Relaxed point defects in ScMgAuO3 (R-3m)

Each is one defect in a periodic cell, named by the atoms that it adds and removes. Nearby atoms may have rearranged, and its site needn't be the most stable one. Unless it was free, the lattice is the bulk crystal's, which may come from another functional.

O in place of one Sc atom (Au18Mg18O55Sc17, charge -2, atomic moments summing to 0.9 μB), loosely relaxed in r2SCAN:
108
Lattice="-4.8691 -8.4335 0 4.8691 -8.4335 0 1.623 -4.6853 17.2591" pbc="T T T"
Sc -3.291 -11.156 0.008
Sc 0.001 -11.228 0.013
Sc 3.294 -11.156 0.006
Sc -1.685 -8.431 0.019
Sc 1.688 -8.431 0.015
Sc -3.163 -5.606 0.162
Sc 3.165 -5.604 0.16
O 0.002 -7.471 1.019
O 0.002 -13.125 1.117
O -1.619 -10.311 1.1
O 1.623 -10.311 1.097
O 3.001 -7.339 1.143
O -1.59 -4.665 1.07
O 1.592 -4.667 1.069
O 0.002 -2.122 1.117
O -2.989 -7.335 1.157
Mg -0.002 -7.489 2.938
Mg 0.001 -13.111 3.039
Mg -1.624 -10.296 3.016
Mg 1.626 -10.298 3.011
Mg -3.234 -7.485 3.019
Mg 3.239 -7.487 3.005
Mg -1.61 -4.667 2.995
Mg 1.608 -4.665 2.994
Mg 0.001 -1.858 2.979
O -0.001 -5.625 3.546
O 0 -16.853 3.559
O -1.635 -14.033 3.572
O 1.634 -14.031 3.589
O -3.245 -11.231 3.579
O 0.001 -11.234 3.572
O 3.246 -11.232 3.578
O -1.605 -8.428 3.587
O 1.607 -8.428 3.569
Au 0.003 -16.865 5.604
Au -1.622 -14.05 5.606
Au 1.631 -14.049 5.627
Au -3.244 -11.237 5.61
Au 0.01 -11.241 5.613
Au 3.245 -11.245 5.61
Au -1.611 -8.433 5.622
Au 1.615 -8.438 5.601
Au -0.006 -5.637 5.588
O -1.608 -14.067 7.645
O -3.248 -11.233 7.65
O 3.233 -11.249 7.649
O 1.617 -8.452 7.643
O -0.022 -5.637 7.632
O 0.003 -16.868 7.654
O 1.62 -14.067 7.67
O 0.004 -11.247 7.654
O -1.631 -8.436 7.668
Sc -1.623 -12.185 8.619
Sc 1.62 -12.187 8.65
Sc -0.003 -9.375 8.645
Sc 3.243 -9.375 8.633
Sc 1.62 -6.569 8.596
Sc -0.006 -3.752 8.607
Sc 1.619 -17.805 8.657
Sc -0.002 -14.999 8.661
Sc 3.242 -14.998 8.66
O -0.009 -13.117 9.629
O 3.252 -13.116 9.625
O -1.623 -10.318 9.632
O 1.622 -10.309 9.632
O 4.86 -10.317 9.625
O 0.009 -7.497 9.62
O 3.233 -7.503 9.617
O 1.616 -4.696 9.564
O 1.619 -15.935 9.658
Au 1.614 -4.774 11.585
Au 1.619 -15.945 11.712
Au 0.007 -13.123 11.672
Au 3.23 -13.123 11.668
Au -1.622 -10.324 11.674
Au 1.623 -10.325 11.674
Au 4.866 -10.322 11.669
Au -0.012 -7.542 11.662
Au 3.254 -7.539 11.661
O 1.618 -4.807 13.598
O 0.012 -13.136 13.706
O 3.226 -13.136 13.703
O -1.633 -10.356 13.717
O 4.876 -10.355 13.713
O 1.621 -10.336 13.716
O -0.021 -7.565 13.698
O 3.263 -7.563 13.696
O 1.622 -15.966 13.758
Mg 1.621 -19.799 14.149
Mg 4.848 -14.111 14.247
Mg 0.004 -16.916 14.343
Mg 3.238 -16.917 14.346
Mg -1.611 -14.109 14.252
Mg 1.619 -14.087 14.336
Mg 0.001 -11.269 14.282
Mg 3.242 -11.269 14.279
Mg 1.621 -8.46 14.265
O 1.648 -20.791 16.091
O 1.624 -19.365 16.099
O -1.361 -14.195 16.118
O 4.612 -14.193 16.115
O -0.013 -11.209 16.201
O 3.26 -11.207 16.199
O 1.625 -8.441 16.182
O 0.028 -16.903 16.265
O 3.222 -16.903 16.268
O 1.623 -14.063 16.254
Sc 1.623 -10.308 17.254

O in place of one Sc atom (Au18Mg18O55Sc17, charge -4, atomic moments summing to 0.7 μB), loosely relaxed in r2SCAN:
108
Lattice="-4.8691 -8.4335 0 4.8691 -8.4335 0 1.623 -4.6853 17.2591" pbc="T T T"
Sc 0.004 -5.616 0.407
O 0.014 -13.1 1.018
O -1.6 -10.301 1.015
O 1.624 -10.305 1.024
O 0.011 -7.676 1.031
O -3.248 -7.496 1.04
O 3.262 -7.507 1.03
O -1.775 -4.582 1.033
O 1.778 -4.592 1.017
O -0.003 -1.851 1.029
O 0.003 -5.619 2.611
Mg 0.014 -13.104 2.978
Mg -1.605 -10.291 2.972
Mg 1.626 -10.301 2.984
Mg -3.242 -7.487 3.003
Mg 0.011 -7.481 3.022
Mg 3.251 -7.495 2.989
Mg -1.606 -4.676 3.023
Mg 1.618 -4.677 3.005
Mg -0.001 -1.859 2.989
O -1.613 -14.044 3.407
O -3.231 -11.224 3.405
O 0.005 -16.857 3.507
O 1.629 -14.048 3.497
O 0.002 -11.237 3.464
O 3.248 -11.226 3.499
O -1.619 -8.424 3.494
O 1.634 -8.434 3.497
Au -1.613 -14.173 5.474
Au -3.331 -11.167 5.472
Au 0.067 -11.203 5.543
Au 0.032 -5.558 5.46
Au 0.007 -16.861 5.604
Au 1.68 -14.053 5.582
Au 3.261 -11.252 5.594
Au -1.593 -8.393 5.576
Au 1.623 -8.422 5.59
O -1.546 -14.429 7.424
O -3.534 -10.993 7.422
O 0.221 -11.117 7.519
O 0.008 -16.863 7.645
O 1.664 -14.059 7.607
O 3.26 -11.242 7.63
O -1.604 -8.397 7.602
O 1.634 -8.423 7.628
O -0.03 -5.644 7.686
Sc -0.02 -14.924 8.625
Sc 1.551 -12.178 8.633
Sc -3.194 -9.423 8.623
Sc -0.032 -9.431 8.631
Sc 3.261 -9.364 8.596
Sc 1.682 -6.48 8.565
Sc 0.1 -3.74 8.567
Sc -1.591 -6.541 8.717
O -2.832 -12.874 9.087
O 1.621 -15.932 9.635
O 3.227 -13.071 9.648
O 0.222 -13.236 9.745
O 1.649 -10.29 9.673
O 4.879 -10.313 9.679
O -1.614 -10.061 9.742
O 0.025 -7.535 9.655
O 3.245 -7.484 9.68
O 1.073 -5.013 10.065
Au 1.621 -15.932 11.654
Au 0.038 -13.13 11.717
Au 3.225 -13.084 11.673
Au -1.612 -10.262 11.716
Au 1.635 -10.299 11.698
Au 4.859 -10.316 11.701
Au 0.019 -7.538 11.682
Au 3.232 -7.495 11.702
Au 1.533 -4.746 11.96
O 1.633 -15.925 13.734
O 0.006 -13.088 13.805
O 3.261 -13.094 13.773
O -1.593 -10.317 13.805
O 1.638 -10.304 13.78
O 4.863 -10.313 13.789
O 0.029 -7.504 13.78
O 3.241 -7.505 13.79
O 1.662 -4.668 13.979
Mg 0.013 -16.863 14.234
Mg 3.256 -16.862 14.227
Mg 1.635 -14.049 14.222
Mg 1.638 -19.641 14.29
Mg -1.579 -14.069 14.293
Mg 4.867 -14.062 14.274
Mg 0.031 -11.227 14.345
Mg 3.24 -11.233 14.341
Mg 1.633 -8.453 14.342
O 1.63 -19.66 16.233
O 0.028 -16.85 16.183
O 3.235 -16.846 16.177
O -1.606 -14.056 16.233
O 1.634 -14.072 16.174
O 4.869 -14.054 16.216
O 0.04 -11.217 16.307
O 3.227 -11.224 16.3
O 1.629 -8.458 16.3
Sc 1.633 -15.921 17.24
Sc -3.239 -13.111 17.246
Sc 0.02 -13.116 17.244
Sc 3.246 -13.119 17.24
Sc -1.615 -10.287 17.247
Sc -0.003 -7.492 17.241
Sc 0.007 -18.725 17.254
Sc -1.608 -15.927 17.253

O in place of one Au atom (Au17Mg18O55Sc18, charge -1), loosely relaxed in r2SCAN:
108
Lattice="-4.8691 -8.4335 0 4.8691 -8.4335 0 1.623 -4.6853 17.2591" pbc="T T T"
Sc -0.007 -11.244 0.01
Sc 3.245 -11.246 0.007
Sc 1.619 -8.427 0.01
Sc 3.233 -5.632 0.015
Sc 1.609 -2.813 0.014
Sc -0.008 -16.869 0.195
O 0.002 -13.121 1.044
O -1.626 -10.3 1.046
O -0.013 -7.492 1.031
O -3.146 -7.436 1.012
O -1.627 -4.694 1.028
O 1.613 -4.688 1.046
O 1.613 -10.311 1.052
O 3.151 -7.46 1.065
O -0.018 -1.967 1.065
O 0.171 -16.747 2.807
Mg 0.005 -13.124 3.005
Mg -1.628 -10.299 3.007
Mg 1.618 -10.311 3.019
Mg 0.036 -7.485 2.982
Mg -3.071 -7.392 2.978
Mg -1.594 -4.656 2.978
Mg 1.635 -4.675 3.004
Mg 3.263 -7.52 3.095
Mg -0.013 -1.84 3.076
O -1.618 -14.054 3.54
O 1.655 -13.999 3.541
O 3.232 -11.255 3.533
O -3.247 -11.237 3.537
O -0.012 -11.25 3.533
O -1.564 -8.432 3.544
O 1.603 -8.442 3.536
O 0.008 -5.617 3.515
O 4.512 -8.656 4.231
Au -1.618 -14.043 5.601
Au 1.628 -14.037 5.6
Au -3.241 -11.251 5.599
Au -0.006 -11.255 5.601
Au 3.232 -11.261 5.594
Au -1.611 -8.431 5.599
Au 1.601 -8.439 5.594
Au 0.002 -5.616 5.582
O 1.622 -14.05 7.637
O -1.633 -14.046 7.641
O -3.244 -11.259 7.64
O 3.237 -11.26 7.635
O -1.622 -8.433 7.633
O 1.607 -8.432 7.632
O -0.005 -5.626 7.629
O -0.005 -16.868 7.701
O -0.008 -11.25 7.651
Sc 1.574 -17.782 8.583
Sc -0.006 -15.043 8.585
Sc 3.239 -14.994 8.632
Sc 4.864 -12.181 8.627
Sc 3.283 -9.348 8.577
Sc 1.621 -6.561 8.632
Sc -1.625 -12.181 8.673
Sc 1.615 -12.182 8.663
Sc -0.006 -9.373 8.653
O 1.643 -15.917 9.644
O 3.249 -13.124 9.647
O -1.633 -10.3 9.648
O 1.624 -10.302 9.636
O 4.863 -10.337 9.646
O -0.005 -7.49 9.645
O 3.216 -7.485 9.647
O 1.609 -4.69 9.649
O -0.002 -13.128 9.652
Au 1.62 -15.928 11.68
Au -0.015 -13.133 11.692
Au 3.247 -13.123 11.691
Au -1.647 -10.304 11.689
Au 1.619 -10.303 11.671
Au 4.865 -10.32 11.686
Au -0.011 -7.483 11.69
Au 3.23 -7.486 11.687
Au 1.61 -4.686 11.693
O 1.614 -15.937 13.742
O 1.624 -10.309 13.731
O -0.014 -13.133 13.758
O 3.252 -13.129 13.757
O -1.642 -10.315 13.756
O 4.874 -10.315 13.753
O -0.005 -7.489 13.756
O 3.245 -7.493 13.754
O 1.618 -4.691 13.754
Mg -0.003 -11.248 14.236
Mg 1.614 -19.696 14.309
Mg -0.006 -16.874 14.271
Mg 3.239 -16.868 14.258
Mg -1.64 -14.059 14.308
Mg 1.621 -14.064 14.259
Mg 4.875 -14.055 14.316
Mg 3.244 -11.249 14.258
Mg 1.62 -8.437 14.257
O -0.005 -16.866 16.226
O 3.235 -16.857 16.212
O 1.623 -14.065 16.212
O 0.014 -11.234 16.185
O 3.236 -11.24 16.208
O 1.619 -8.439 16.208
O 1.609 -19.713 16.267
O -1.661 -14.046 16.266
O 4.894 -14.038 16.274
Sc 0.002 -13.114 17.229
Sc -1.621 -10.305 17.229
Sc 1.619 -10.307 17.245

O in place of one Au atom (Au17Mg18O55Sc18, charge -3), loosely relaxed in r2SCAN:
108
Lattice="-4.8691 -8.4335 0 4.8691 -8.4335 0 1.623 -4.6853 17.2591" pbc="T T T"
Sc 0.024 -11.234 0.006
Sc 1.649 -8.419 0.012
Sc 3.257 -5.646 0.039
Sc 0.043 -16.838 0.411
Sc 3.254 -11.241 0.442
O -2.977 -7.372 0.938
O -1.591 -10.304 1.023
O -0.002 -7.48 0.983
O -1.578 -4.87 0.98
O 1.649 -4.693 1.032
O 0.175 -1.986 1.006
O 0.039 -13.128 1.054
O 1.468 -10.21 1.071
O 3.072 -7.403 1.087
O 0.137 -16.751 2.468
O 3.238 -11.288 2.689
Mg -0.028 -7.468 2.911
Mg -3.151 -7.443 2.874
Mg -1.599 -4.704 2.921
Mg 0.016 -13.156 2.998
Mg -1.616 -10.314 2.969
Mg 1.655 -4.718 2.976
Mg -0.02 -1.782 3.008
Mg 1.668 -10.276 3.05
Mg 3.331 -7.699 3.198
O -3.237 -11.263 3.535
O -1.62 -8.436 3.53
O 0.003 -5.615 3.536
O -1.594 -14.132 3.574
O 1.664 -14.052 3.564
O 0.013 -11.267 3.56
O 1.493 -8.393 3.561
O 3.956 -9.231 4.448
Au -1.631 -14.078 5.617
Au 1.634 -14.054 5.604
Au -3.256 -11.266 5.585
Au 0.001 -11.273 5.608
Au -1.669 -8.436 5.576
Au 1.453 -8.344 5.616
Au -0.02 -5.599 5.589
Au 3.503 -10.412 5.912
O 1.585 -14.04 7.644
O -3.269 -11.253 7.649
O -1.66 -8.43 7.628
O -0.021 -5.62 7.648
O -0.016 -16.839 7.73
O -1.677 -14.047 7.667
O 3.172 -11.343 7.717
O -0.034 -11.248 7.663
O 1.545 -8.382 7.68
Sc 1.548 -17.775 8.595
Sc -0.039 -15.03 8.598
Sc 3.209 -14.986 8.606
Sc 4.83 -12.181 8.626
Sc -0.043 -9.361 8.635
Sc 3.239 -9.351 8.561
Sc -1.662 -12.172 8.658
Sc 1.581 -12.184 8.699
Sc 1.586 -6.551 8.69
O 1.625 -15.905 9.645
O 1.58 -10.279 9.633
O 4.834 -10.324 9.637
O -0.052 -13.128 9.651
O 3.222 -13.146 9.67
O -1.661 -10.293 9.654
O -0.063 -7.483 9.663
O 3.194 -7.496 9.661
O 1.584 -4.67 9.676
Au 1.639 -15.936 11.678
Au -0.018 -13.137 11.675
Au 3.281 -13.149 11.713
Au -1.657 -10.292 11.697
Au 1.622 -10.28 11.66
Au 4.877 -10.321 11.672
Au -0.017 -7.471 11.71
Au 3.232 -7.497 11.697
Au 1.599 -4.688 11.722
O 1.656 -15.946 13.728
O 0.014 -13.137 13.716
O 1.66 -10.292 13.702
O 4.909 -10.319 13.724
O 3.314 -13.147 13.769
O -1.636 -10.29 13.76
O 0.022 -7.472 13.764
O 3.265 -7.5 13.751
O 1.621 -4.701 13.775
Mg 1.654 -14.065 14.242
Mg 3.276 -11.251 14.244
Mg 0.022 -11.241 14.178
Mg 0.029 -16.879 14.269
Mg 3.283 -16.845 14.345
Mg -1.614 -14.056 14.314
Mg 1.632 -8.43 14.313
Mg 1.633 -19.704 14.355
Mg 4.914 -14.076 14.484
O 0.065 -11.241 16.082
O 0.055 -16.893 16.192
O 1.653 -14.076 16.154
O -1.578 -14.046 16.226
O 3.282 -11.236 16.159
O 1.651 -8.455 16.225
O 1.63 -19.714 16.285
O 3.293 -16.82 16.273
O 4.918 -14.08 16.416
Sc -1.6 -15.93 17.204
Sc 0.046 -13.117 17.167
Sc -1.564 -10.305 17.168
Sc 1.655 -10.307 17.187

O in place of one Au atom (Au17Mg18O55Sc18, charge -2, atomic moments summing to 0.9 μB), loosely relaxed in r2SCAN:
108
Lattice="-4.8691 -8.4335 0 4.8691 -8.4335 0 1.623 -4.6853 17.2591" pbc="T T T"
Sc -1.61 -14.079 0.028
Sc 0.043 -16.849 0.391
Sc 3.252 -11.248 0.414
O -2.992 -7.385 0.948
O -1.598 -10.307 1.025
O 0.003 -7.49 0.986
O -1.581 -4.86 0.993
O 1.646 -4.694 1.033
O 0.158 -1.989 1.015
O 0.035 -13.131 1.054
O 1.474 -10.22 1.055
O 3.077 -7.417 1.09
O 0.147 -16.761 2.511
O 3.215 -11.282 2.767
Mg -0.026 -7.476 2.906
Mg -3.138 -7.439 2.883
Mg -1.602 -4.705 2.931
Mg 0.007 -13.158 2.995
Mg -1.646 -10.316 2.965
Mg 1.616 -10.295 3.013
Mg 1.636 -4.702 2.971
Mg -0.049 -1.786 3.001
Mg 3.307 -7.65 3.12
O -1.612 -8.441 3.546
O 0.003 -5.63 3.547
O -1.617 -14.114 3.572
O 1.657 -14.052 3.569
O -3.275 -11.25 3.559
O -0.023 -11.271 3.562
O 1.496 -8.414 3.579
O 3.941 -9.11 4.441
Au -1.638 -14.071 5.614
Au 1.644 -14.055 5.601
Au -3.291 -11.268 5.599
Au -0.013 -11.272 5.605
Au -1.64 -8.441 5.586
Au 1.489 -8.379 5.615
Au 0.012 -5.637 5.594
Au 3.548 -10.314 5.903
O 1.598 -14.047 7.632
O -3.273 -11.252 7.644
O -1.646 -8.433 7.626
O -0.013 -5.625 7.641
O -0.025 -16.852 7.739
O -1.671 -14.045 7.658
O 3.202 -11.293 7.682
O -0.032 -11.24 7.651
O 1.567 -8.398 7.663
Sc 1.557 -17.773 8.605
Sc -0.03 -15.027 8.598
Sc 3.216 -14.988 8.62
Sc 4.835 -12.181 8.637
Sc 3.252 -9.341 8.648
Sc -1.652 -12.173 8.667
Sc 1.594 -12.179 8.657
Sc -0.038 -9.365 8.66
Sc 1.592 -6.546 8.688
O 1.631 -15.904 9.641
O -0.03 -13.119 9.634
O 1.584 -10.293 9.635
O 4.85 -10.331 9.65
O 3.223 -13.132 9.651
O -1.658 -10.295 9.651
O -0.047 -7.485 9.657
O 3.197 -7.475 9.67
O 1.589 -4.67 9.667
Au 1.639 -15.936 11.678
Au -0.011 -13.132 11.667
Au 3.28 -13.146 11.702
Au -1.654 -10.289 11.699
Au 1.623 -10.287 11.666
Au 4.885 -10.327 11.687
Au -0.013 -7.474 11.708
Au 3.229 -7.488 11.71
Au 1.602 -4.688 11.719
O 1.658 -15.952 13.727
O 0.013 -13.142 13.711
O 1.66 -10.299 13.706
O 4.911 -10.325 13.734
O 3.314 -13.151 13.76
O -1.632 -10.297 13.761
O 0.023 -7.478 13.76
O 3.265 -7.503 13.76
O 1.625 -4.703 13.77
Mg 1.654 -14.07 14.233
Mg 3.277 -11.258 14.243
Mg 0.023 -11.248 14.182
Mg 0.03 -16.883 14.266
Mg 3.284 -16.853 14.34
Mg -1.614 -14.058 14.315
Mg 1.63 -8.436 14.312
Mg 1.637 -19.709 14.355
Mg 4.917 -14.079 14.465
O 0.062 -11.244 16.092
O 0.047 -16.897 16.193
O 1.646 -14.079 16.152
O -1.595 -14.044 16.236
O 3.28 -11.24 16.163
O 1.638 -8.454 16.23
O 1.63 -19.721 16.289
O 3.294 -16.828 16.273
O 4.922 -14.079 16.403
Sc -1.606 -15.935 17.2
Sc 0.042 -13.119 17.167
Sc 3.268 -13.112 17.247
Sc -1.569 -10.311 17.17
Sc 1.652 -10.311 17.187
Sc 1.638 -15.929 17.254

Mg in place of one O atom (Au18Mg19O53Sc18, charge +2), loosely relaxed in r2SCAN:
108
Lattice="-4.8691 -8.4335 0 4.8691 -8.4335 0 1.623 -4.6853 17.2591" pbc="T T T"
Sc 1.611 -14.053 0.005
Sc 3.237 -11.237 0.001
Sc 4.85 -8.424 0.03
Sc 1.603 -2.797 0
O -0.011 -13.104 1.023
O -1.633 -10.302 1.036
O 1.606 -10.309 1.022
O -0.025 -7.479 1.021
O 1.595 -4.673 1.024
O -3.263 -7.489 1.067
O 3.218 -7.479 1.066
O -1.632 -4.681 1.052
O -0.018 -1.866 1.069
Mg -0.007 -13.098 2.947
Mg 1.604 -10.313 2.946
Mg -0.078 -7.458 2.946
Mg 1.548 -4.628 2.95
Mg -1.661 -10.284 2.974
Mg -3.36 -7.504 3.036
Mg 3.22 -7.477 3.029
Mg -1.652 -4.672 3.001
Mg -0.054 -1.772 3.038
O -1.673 -13.967 3.492
O -0.029 -11.228 3.531
O -1.683 -8.409 3.548
O 1.528 -8.435 3.485
O 1.589 -14.043 3.564
O -3.297 -11.196 3.557
O 3.216 -11.23 3.565
O -0.027 -5.607 3.575
O -0.08 -16.822 3.695
Au -1.617 -13.654 5.506
Au 1.311 -8.636 5.498
Au 1.627 -14.075 5.603
Au 0.048 -11.269 5.567
Au 3.262 -11.25 5.603
Au -3.245 -11.225 5.593
Au -1.638 -8.43 5.579
Au 0.062 -5.665 5.617
Au 0.435 -17.121 6.341
Mg 3.188 -7.447 6.533
O -1.576 -14.163 7.613
O -3.129 -11.303 7.628
O 0.102 -11.302 7.607
O -1.516 -8.493 7.621
O 1.763 -8.415 7.596
O 1.686 -14.082 7.653
O 3.303 -11.277 7.652
O 0.154 -5.71 7.668
Sc -1.527 -12.226 8.594
Sc 1.723 -12.231 8.648
Sc 0.097 -9.417 8.562
Sc -1.532 -6.601 8.575
Sc 0.086 -3.797 8.565
Sc -3.063 -9.467 8.718
Sc 0.147 -14.953 8.78
Sc 3.295 -9.508 8.788
Sc 1.652 -6.565 8.931
O 1.697 -16.007 9.582
O 3.353 -13.173 9.6
O 0.071 -13.132 9.641
O -1.475 -10.38 9.614
O 1.671 -10.35 9.635
O 4.983 -10.329 9.584
O 0.034 -7.586 9.64
O 3.396 -7.577 9.574
O 1.713 -4.657 9.648
Au 1.661 -15.971 11.653
Au 0.036 -13.13 11.697
Au 3.301 -13.148 11.655
Au -1.562 -10.336 11.672
Au 1.655 -10.326 11.693
Au 4.927 -10.322 11.655
Au 0.027 -7.535 11.691
Au 3.324 -7.538 11.651
Au 1.669 -4.679 11.696
O 1.635 -15.937 13.7
O 0.006 -13.127 13.736
O 3.259 -13.127 13.703
O -1.618 -10.314 13.715
O 1.633 -10.313 13.733
O 4.883 -10.315 13.702
O 0.01 -7.499 13.729
O 3.258 -7.5 13.696
O 1.632 -4.69 13.735
Mg 1.632 -19.683 14.284
Mg 0.01 -16.874 14.26
Mg 3.255 -16.875 14.267
Mg -1.619 -14.065 14.281
Mg 1.637 -14.062 14.26
Mg 4.876 -14.059 14.281
Mg 3.261 -11.256 14.259
Mg 0.004 -11.25 14.274
Mg 1.635 -8.434 14.267
O 1.607 -19.675 16.229
O -0.019 -16.859 16.206
O 3.24 -16.865 16.212
O -1.646 -14.047 16.227
O 1.61 -14.046 16.208
O 4.86 -14.042 16.229
O -0.023 -11.237 16.216
O 3.239 -11.24 16.208
O 1.61 -8.416 16.212
Sc 1.609 -15.922 17.23
Sc 1.605 -10.297 17.234
Sc -0.022 -13.111 17.255
Sc 3.232 -13.108 17.256
Sc 4.852 -10.301 17.256

Mg in place of one O atom (Au18Mg19O53Sc18, charge +4), loosely relaxed in r2SCAN:
108
Lattice="-4.8691 -8.4335 0 4.8691 -8.4335 0 1.623 -4.6853 17.2591" pbc="T T T"
Sc 0.006 -11.214 0.012
Sc 3.239 -11.213 0.017
O 0.051 -13.094 0.98
O 1.622 -10.28 1.031
O -0.055 -7.515 0.964
O 3.298 -7.512 0.97
O -1.678 -4.66 0.98
O 1.623 -4.644 1.005
O -1.72 -10.135 1.111
O 0.094 -1.699 1.115
Mg -3.249 -9.321 2.161
Mg 0.04 -13.231 2.945
Mg -0.044 -7.544 2.946
Mg -1.667 -4.794 2.944
Mg 1.622 -10.334 2.991
Mg 3.287 -7.543 2.952
Mg 1.621 -4.695 2.982
Mg -1.413 -10.486 3.22
Mg -0.209 -2.047 3.238
O 0.125 -16.971 3.419
O -3.246 -11.144 3.398
O -1.75 -8.543 3.41
O -1.62 -14.093 3.461
O 1.621 -8.455 3.473
O -0.009 -5.66 3.451
O 1.622 -14.117 3.556
O 0.144 -11.41 3.566
O 3.1 -11.408 3.566
Mg -3.243 -7.466 4.197
Au -1.616 -14.089 5.539
Au -3.241 -11.228 5.527
Au 0.003 -5.65 5.527
Au -0.169 -17.039 5.605
Au 0.059 -11.306 5.64
Au 3.187 -11.296 5.639
Au -1.453 -8.626 5.593
Au 1.624 -8.43 5.561
Au 1.618 -13.854 5.66
O -0.033 -16.888 7.615
O -1.608 -14.059 7.575
O -3.241 -11.247 7.556
O -1.592 -8.466 7.6
O 1.63 -8.453 7.6
O -0.001 -5.622 7.559
O 1.612 -13.995 7.662
O 0.022 -11.245 7.656
O 3.223 -11.236 7.655
Sc -0.01 -14.985 8.643
Sc -1.624 -12.189 8.625
Sc -3.245 -9.385 8.638
Sc -1.613 -6.553 8.601
Sc 1.627 -6.557 8.592
Sc 0.005 -3.753 8.608
Sc 0.01 -9.371 8.682
Sc 3.241 -9.368 8.697
Sc 1.623 -12.175 8.762
O 1.632 -15.936 9.573
O 3.285 -13.136 9.62
O -1.637 -10.318 9.629
O 4.89 -10.321 9.627
O 0.004 -7.473 9.595
O 3.238 -7.473 9.636
O 1.623 -4.686 9.607
O -0.034 -13.128 9.664
O 1.622 -10.283 9.685
Au 1.609 -15.933 11.616
Au 0.012 -7.478 11.632
Au -0.025 -13.108 11.712
Au 3.261 -13.093 11.652
Au -1.635 -10.293 11.678
Au 1.621 -10.27 11.725
Au 4.875 -10.293 11.677
Au 3.238 -7.461 11.69
Au 1.624 -4.667 11.665
O 1.611 -15.915 13.679
O 3.248 -13.065 13.711
O 0.013 -7.477 13.694
O 0.01 -13.089 13.803
O -1.624 -10.264 13.764
O 1.625 -10.268 13.794
O 4.868 -10.271 13.756
O 3.246 -7.454 13.776
O 1.615 -4.654 13.766
Mg 3.246 -16.807 14.133
Mg 1.653 -14.048 14.113
Mg 4.846 -14.042 14.116
Mg 1.623 -19.641 14.188
Mg 0.003 -16.832 14.214
Mg -1.627 -14.014 14.207
Mg -0.004 -11.204 14.2
Mg 3.25 -11.209 14.232
Mg 1.62 -8.391 14.227
O 1.693 -14.087 16.134
O 4.803 -14.083 16.136
O 1.675 -19.665 16.228
O 0.019 -16.799 16.234
O 3.245 -16.746 16.16
O -0.059 -11.231 16.235
O 3.248 -11.219 16.232
O 1.603 -8.362 16.24
O -1.627 -13.938 16.264
Sc 0.182 -13.151 16.935
Sc 6.307 -13.148 16.947
Sc 3.243 -18.521 17.018
Sc -0.005 -18.714 17.238
Sc 1.625 -10.28 17.238
Sc 3.246 -7.516 17.163
Sc 3.245 -13.077 17.257

Mg in place of one O atom (Au18Mg19O53Sc18, charge -2), relaxed in r2SCAN:
108
Lattice="-4.8691 -8.4335 0 4.8691 -8.4335 0 1.623 -4.6853 17.2591" pbc="T T T"
Sc -3.233 -11.293 0.381
Sc 3.245 -11.286 0.375
O 0.003 -13.154 1.027
O -1.489 -10.245 0.997
O 1.489 -10.246 0.991
O -3.247 -7.535 1.019
O 0.001 -7.536 1.013
O 3.251 -7.539 1.019
O -1.627 -4.922 1.017
O 1.629 -4.922 1.026
O 0.01 -1.73 0.973
O 3.248 -11.311 2.636
O -3.244 -11.315 2.66
Mg -1.628 -10.347 2.941
Mg 1.632 -10.347 2.938
Mg 0.001 -13.184 2.968
Mg -3.31 -7.627 2.983
Mg 3.31 -7.631 2.983
Mg -0.001 -7.538 2.961
Mg -1.63 -4.765 2.974
Mg 1.636 -4.771 2.981
Mg 0.002 -1.905 2.956
O -1.588 -14.186 3.516
O 1.594 -14.18 3.511
O 0.002 -11.29 3.466
O -1.622 -8.478 3.533
O 1.62 -8.478 3.535
O 0 -5.684 3.581
O 0.001 -16.973 3.65
Au -2.71 -11.669 5.34
Au 2.724 -11.652 5.323
Au 0.002 -11.109 5.53
Au -1.561 -14.193 5.581
Au 1.564 -14.18 5.573
Au -1.648 -8.44 5.585
Au 1.643 -8.439 5.588
Au 0 -5.464 5.652
Au -0.004 -16.644 6.381
Mg 4.87 -10.895 6.476
O -1.612 -13.98 7.637
O 1.602 -13.971 7.631
O 0 -11.08 7.603
O -1.617 -8.358 7.654
O 1.611 -8.355 7.658
O 0.001 -5.405 7.745
O -3.483 -11.134 7.936
O 3.47 -11.131 7.934
Sc -1.69 -12.046 8.437
Sc 1.68 -12.043 8.451
Sc 3.255 -14.878 8.552
Sc 1.608 -6.446 8.573
Sc 1.674 -17.704 8.726
Sc -0.003 -14.767 8.737
Sc -0.002 -9.26 8.663
Sc 3.186 -9.271 8.729
Sc 4.865 -12.054 9.183
O 1.59 -15.812 9.617
O -0.005 -12.906 9.561
O -1.605 -10.23 9.628
O 1.597 -10.225 9.647
O -0.007 -7.373 9.634
O 3.276 -7.38 9.623
O 3.111 -13.096 9.686
O 1.749 -4.659 9.703
O 4.865 -9.982 9.793
Au -0.008 -13.021 11.603
Au 1.606 -15.88 11.677
Au 3.192 -13.11 11.7
Au -1.616 -10.249 11.669
Au 1.612 -10.227 11.697
Au 0.009 -7.449 11.683
Au 3.248 -7.436 11.685
Au 1.684 -4.681 11.727
Au 4.867 -10.118 11.794
O 1.618 -15.941 13.738
O -0.01 -13.106 13.655
O 3.258 -13.115 13.729
O -1.623 -10.275 13.715
O 0.018 -7.5 13.734
O 3.231 -7.491 13.739
O 4.869 -10.271 13.812
O 1.625 -10.247 13.752
O 1.625 -4.688 13.768
Mg 1.611 -14.046 14.221
Mg 0.001 -11.233 14.228
Mg 1.632 -19.665 14.261
Mg 3.266 -16.846 14.334
Mg -1.605 -14.058 14.306
Mg 4.866 -14.071 14.316
Mg 3.238 -11.235 14.253
Mg -0.024 -16.83 14.373
Mg 1.624 -8.39 14.443
O 1.617 -14.064 16.129
O -0.009 -11.293 16.141
O 1.627 -19.684 16.175
O -1.588 -14.082 16.217
O 4.845 -14.095 16.228
O 3.253 -11.293 16.161
O -0.038 -16.884 16.29
O 3.278 -16.893 16.262
O 1.627 -8.436 16.378
Sc 1.626 -15.94 17.212
Sc 0 -13.147 17.219
Sc 3.247 -13.148 17.216
Sc -1.618 -10.353 17.245
Sc 1.623 -10.362 17.219
Sc 1.629 -4.718 17.18
Sc 4.868 -10.357 17.251
